Relaxed structures from a DFT study of BBr3 adsorbed on α-cristobalite SiO2(101) with 4.9 single silanols per nm²

They can include metastable forms and reference structures, such as a clean host or a free molecule. Learned potentials proposed many of the starting structures, and made any amorphous part.

A slab (BBr3H16O64Si32), relaxed in r2SCAN+rVV10 with the first 40 atoms held:
116
Lattice="12.8567 0 0 -2.0524 12.6918 0 0 0 29" pbc="T T F"
H 7.08 2.814 5
H 3.353 5.987 5
H -0.375 9.16 5
H 8.755 12.333 5
H 1.73 0.184 5.474
H 10.859 3.357 5.474
H 7.132 6.53 5.474
H 3.405 9.703 5.474
O 5.86 1.102 6.332
O 2.133 4.275 6.332
O 11.262 7.448 6.332
O 7.535 10.621 6.332
Si 6.589 2.542 6.355
Si 2.862 5.715 6.355
Si -0.866 8.888 6.355
Si 8.264 12.061 6.355
Si 2.254 0.294 6.843
O 9.267 0.518 6.773
Si 11.383 3.467 6.843
O 5.539 3.691 6.773
Si 7.656 6.64 6.843
O 1.812 6.864 6.773
Si 3.929 9.813 6.843
O 10.941 10.037 6.773
O 0 2.816 6.898
O 9.129 5.989 6.898
O 5.402 9.162 6.898
O 1.675 12.335 6.898
Si 5.232 0.017 7.345
O 2.383 1.84 7.29
Si 1.505 3.19 7.345
O 11.512 5.013 7.29
Si 10.634 6.363 7.345
O 7.785 8.186 7.29
Si 6.907 9.536 7.345
O 4.058 11.358 7.29
O 7.806 2.577 7.414
O 4.078 5.75 7.414
O 0.351 8.923 7.414
O 9.48 12.096 7.414
Si 9.107 1.718 7.854
O 10.408 2.674 7.866
Si 5.379 4.896 7.858
O 6.683 5.848 7.862
Si 1.649 8.066 7.854
O 2.955 9.019 7.864
Si 10.774 11.235 7.851
O -0.776 12.188 7.865
O 5.236 0.63 8.84
O 1.531 3.809 8.835
O 10.655 6.996 8.826
O 6.966 10.193 8.812
O 10.528 10.648 9.332
O 8.917 1.142 9.356
O 5.198 4.377 9.379
O 1.45 7.511 9.358
O 5.52 8.452 10.141
O 9.259 5.282 10.244
Si 6.294 9.871 10.228
O 1.686 11.673 10.247
Si 4.56 0.371 10.283
O 0.102 2.123 10.257
Si 0.877 3.546 10.285
Si 10.006 6.72 10.273
O -0.142 4.752 10.627
O 8.961 7.9 10.623
O 5.224 11.04 10.568
O 3.614 1.614 10.662
Si 9.413 1.317 10.89
Si 5.674 4.562 10.92
Si 1.928 7.708 10.894
Si 11.041 10.811 10.858
O -0.352 10.155 11.004
O 10.885 0.718 11.119
O 7.148 3.956 11.144
O 3.417 7.118 11.096
O 9.48 2.867 11.319
Si 4.955 7.505 11.337
O 2.038 9.264 11.318
O -1.663 12.37 11.254
O 5.753 0.315 11.388
Si 12.439 1.069 11.384
O 2.034 3.566 11.415
Si 8.703 4.28 11.4
O 5.775 6.12 11.368
O 11.175 6.758 11.388
O 7.421 9.902 11.378
Si 1.151 10.619 11.37
Si 5.046 12.199 11.664
O 8.369 0.464 11.809
Si 3.374 2.746 11.803
Si -0.368 5.891 11.76
O 0.909 6.881 11.838
Si 8.737 9.035 11.763
O 10.007 10.031 11.828
O 4.632 3.76 11.852
O 5.146 8.381 12.72
O 8.937 4.984 12.848
O 1.256 11.368 12.792
O -0.2 1.728 12.852
H 4.899 10.252 12.933
O 4.825 11.236 13.063
O 3.057 2.086 13.246
H 9.829 4.911 13.214
O -0.733 5.202 13.187
H 5.971 8.247 13.209
O 8.368 8.337 13.181
H 0.667 1.598 13.257
H -0.272 4.396 13.44
H 8.737 7.468 13.372
H 3.713 1.5 13.646
H 1.709 10.968 13.553
Br 6.251 0.85 14.618
B 4.69 11.6 14.562
Br 3.219 10.416 15.273
Br 6.431 11.2 15.416

A slab (BBr3H16O64Si32), relaxed in r2SCAN+rVV10 with the first 40 atoms held:
116
Lattice="12.8567 0 0 -2.0524 12.6918 0 0 0 29" pbc="T T F"
H 7.08 2.814 5
H 3.353 5.987 5
H -0.375 9.16 5
H 8.755 12.333 5
H 1.73 0.184 5.474
H 10.859 3.357 5.474
H 7.132 6.53 5.474
H 3.405 9.703 5.474
O 5.86 1.102 6.332
O 2.133 4.275 6.332
O 11.262 7.448 6.332
O 7.535 10.621 6.332
Si 6.589 2.542 6.355
Si 2.862 5.715 6.355
Si -0.866 8.888 6.355
Si 8.264 12.061 6.355
Si 2.254 0.294 6.843
O 9.267 0.518 6.773
Si 11.383 3.467 6.843
O 5.539 3.691 6.773
Si 7.656 6.64 6.843
O 1.812 6.864 6.773
Si 3.929 9.813 6.843
O 10.941 10.037 6.773
O 0 2.816 6.898
O 9.129 5.989 6.898
O 5.402 9.162 6.898
O 1.675 12.335 6.898
Si 5.232 0.017 7.345
O 2.383 1.84 7.29
Si 1.505 3.19 7.345
O 11.512 5.013 7.29
Si 10.634 6.363 7.345
O 7.785 8.186 7.29
Si 6.907 9.536 7.345
O 4.058 11.358 7.29
O 7.806 2.577 7.414
O 4.078 5.75 7.414
O 0.351 8.923 7.414
O 9.48 12.096 7.414
Si 5.378 4.891 7.85
Si 9.107 1.719 7.854
O 10.407 2.677 7.862
O 6.676 5.853 7.864
Si 1.654 8.063 7.852
O 2.954 9.022 7.863
Si 10.777 11.236 7.855
O -0.775 12.189 7.864
O 5.246 0.658 8.824
O 1.507 3.831 8.827
O 10.674 7.016 8.814
O 6.886 10.202 8.814
O 5.197 4.313 9.347
O 1.512 7.458 9.345
O 10.557 10.657 9.35
O 8.929 1.154 9.355
O 9.164 5.39 10.217
Si 9.972 6.791 10.241
Si 4.566 0.472 10.274
O 0.074 2.193 10.29
Si 0.845 3.617 10.282
O 5.454 8.612 10.324
Si 6.239 10.04 10.274
O 1.679 11.778 10.281
O 8.959 8.02 10.521
O 3.579 1.715 10.572
O -0.167 4.835 10.611
O 5.239 11.241 10.634
Si 9.402 1.4 10.889
Si 5.673 4.539 10.879
Si 1.933 7.739 10.885
Si 11.053 10.861 10.881
O 7.142 3.945 11.145
O 2.063 9.319 11.149
O -0.332 10.246 11.083
O 10.861 0.774 11.155
O 9.535 2.975 11.223
O 5.798 6.13 11.187
O 3.411 7.14 11.219
O -1.691 12.426 11.248
Si 4.96 7.478 11.344
O 5.725 0.501 11.399
Si 12.414 1.127 11.407
O 2.013 3.667 11.402
Si 8.69 4.338 11.366
O 11.112 6.811 11.385
O 7.44 10.046 11.354
Si 1.201 10.667 11.364
Si 3.338 2.806 11.748
Si -0.407 5.972 11.745
Si 8.719 9.118 11.684
O 8.332 0.665 11.847
O 4.609 3.806 11.841
O 0.857 6.979 11.815
O 10.018 10.058 11.849
Si 5.003 12.363 11.799
O 8.919 5.037 12.818
O -0.211 1.754 12.885
O 5.431 8.127 12.867
O 1.403 11.272 12.853
H 6.431 8.217 12.951
O 8.197 8.324 13.023
H 0.693 1.723 13.225
O 2.99 2.076 13.156
H 9.806 4.964 13.194
O -0.762 5.302 13.181
O 4.659 11.706 13.225
H 8.59 7.476 13.266
H 3.515 1.317 13.43
H 2.12 10.902 13.384
H -0.191 4.616 13.535
H 5.262 11.168 13.758
B 4.876 7.994 14.324
Br 2.925 8.399 14.308
Br 5.273 6.141 14.922
Br 5.899 9.387 15.359

A slab (BBr3H16O64Si32), relaxed in r2SCAN+rVV10 with the first 40 atoms held:
116
Lattice="12.8567 0 0 -2.0524 12.6918 0 0 0 29" pbc="T T F"
H 7.08 2.814 5
H 3.353 5.987 5
H -0.375 9.16 5
H 8.755 12.333 5
H 1.73 0.184 5.474
H 10.859 3.357 5.474
H 7.132 6.53 5.474
H 3.405 9.703 5.474
O 5.86 1.102 6.332
O 2.133 4.275 6.332
O 11.262 7.448 6.332
O 7.535 10.621 6.332
Si 6.589 2.542 6.355
Si 2.862 5.715 6.355
Si -0.866 8.888 6.355
Si 8.264 12.061 6.355
Si 2.254 0.294 6.843
O 9.267 0.518 6.773
Si 11.383 3.467 6.843
O 5.539 3.691 6.773
Si 7.656 6.64 6.843
O 1.812 6.864 6.773
Si 3.929 9.813 6.843
O 10.941 10.037 6.773
O 0 2.816 6.898
O 9.129 5.989 6.898
O 5.402 9.162 6.898
O 1.675 12.335 6.898
Si 5.232 0.017 7.345
O 2.383 1.84 7.29
Si 1.505 3.19 7.345
O 11.512 5.013 7.29
Si 10.634 6.363 7.345
O 7.785 8.186 7.29
Si 6.907 9.536 7.345
O 4.058 11.358 7.29
O 7.806 2.577 7.414
O 4.078 5.75 7.414
O 0.351 8.923 7.414
O 9.48 12.096 7.414
Si 1.645 8.064 7.848
Si 9.106 1.719 7.854
O 10.408 2.674 7.863
Si 5.377 4.892 7.852
O 6.679 5.848 7.865
O 2.954 9.013 7.866
Si 10.782 11.239 7.852
O -0.774 12.196 7.862
O 5.261 0.657 8.825
O 1.539 3.838 8.819
O 10.645 7.004 8.825
O 6.933 10.146 8.839
O 1.397 7.489 9.336
O 8.919 1.151 9.356
O 5.184 4.32 9.351
O 10.612 10.673 9.354
O 0.071 2.165 10.207
O 1.807 11.639 10.235
Si 4.605 0.385 10.268
Si 0.861 3.577 10.253
O 9.2 5.353 10.263
Si 9.992 6.769 10.278
O 5.482 8.518 10.313
Si 6.296 9.92 10.302
O 3.558 1.566 10.612
O -0.157 4.779 10.595
O 8.985 7.979 10.63
O 5.29 11.144 10.62
Si 9.402 1.365 10.889
Si 5.656 4.511 10.889
Si 1.919 7.659 10.857
Si -1.759 10.894 10.885
O 3.387 7.007 10.991
O 10.874 0.752 11.127
O 7.132 3.909 11.124
O -0.289 10.278 11.131
O 9.518 2.931 11.264
O 5.752 6.07 11.302
O 2.067 9.214 11.27
O -1.639 12.462 11.256
O 5.765 0.427 11.394
Si 12.42 1.136 11.359
O 2.019 3.576 11.383
Si 8.673 4.301 11.383
O 11.169 6.773 11.386
Si 4.897 7.439 11.364
O 7.453 9.93 11.427
Si 1.266 10.613 11.376
Si 3.335 2.708 11.74
Si -0.385 5.893 11.75
O 8.355 0.586 11.846
O 4.612 3.695 11.821
O 0.901 6.875 11.843
Si 8.803 9.103 11.793
O 10.043 10.136 11.836
Si 5.042 12.27 11.758
O -0.217 1.847 12.812
O 5.025 8.149 12.825
O 1.507 11.297 12.836
O 8.841 4.971 12.859
H 0.677 1.787 13.174
O 2.997 2.016 13.176
H 9.746 5.054 13.191
O -0.722 5.163 13.164
H 2.417 11.267 13.162
O 4.689 11.559 13.181
H -0.425 4.252 13.275
H 8.303 7.551 13.315
O 8.699 8.425 13.256
H 3.373 1.145 13.35
H 5.157 10.745 13.395
H 4.757 7.612 13.578
Br 2.936 5.643 14.362
Br 6.133 4.968 14.765
B 4.319 4.63 15.206
Br 3.866 3.307 16.482
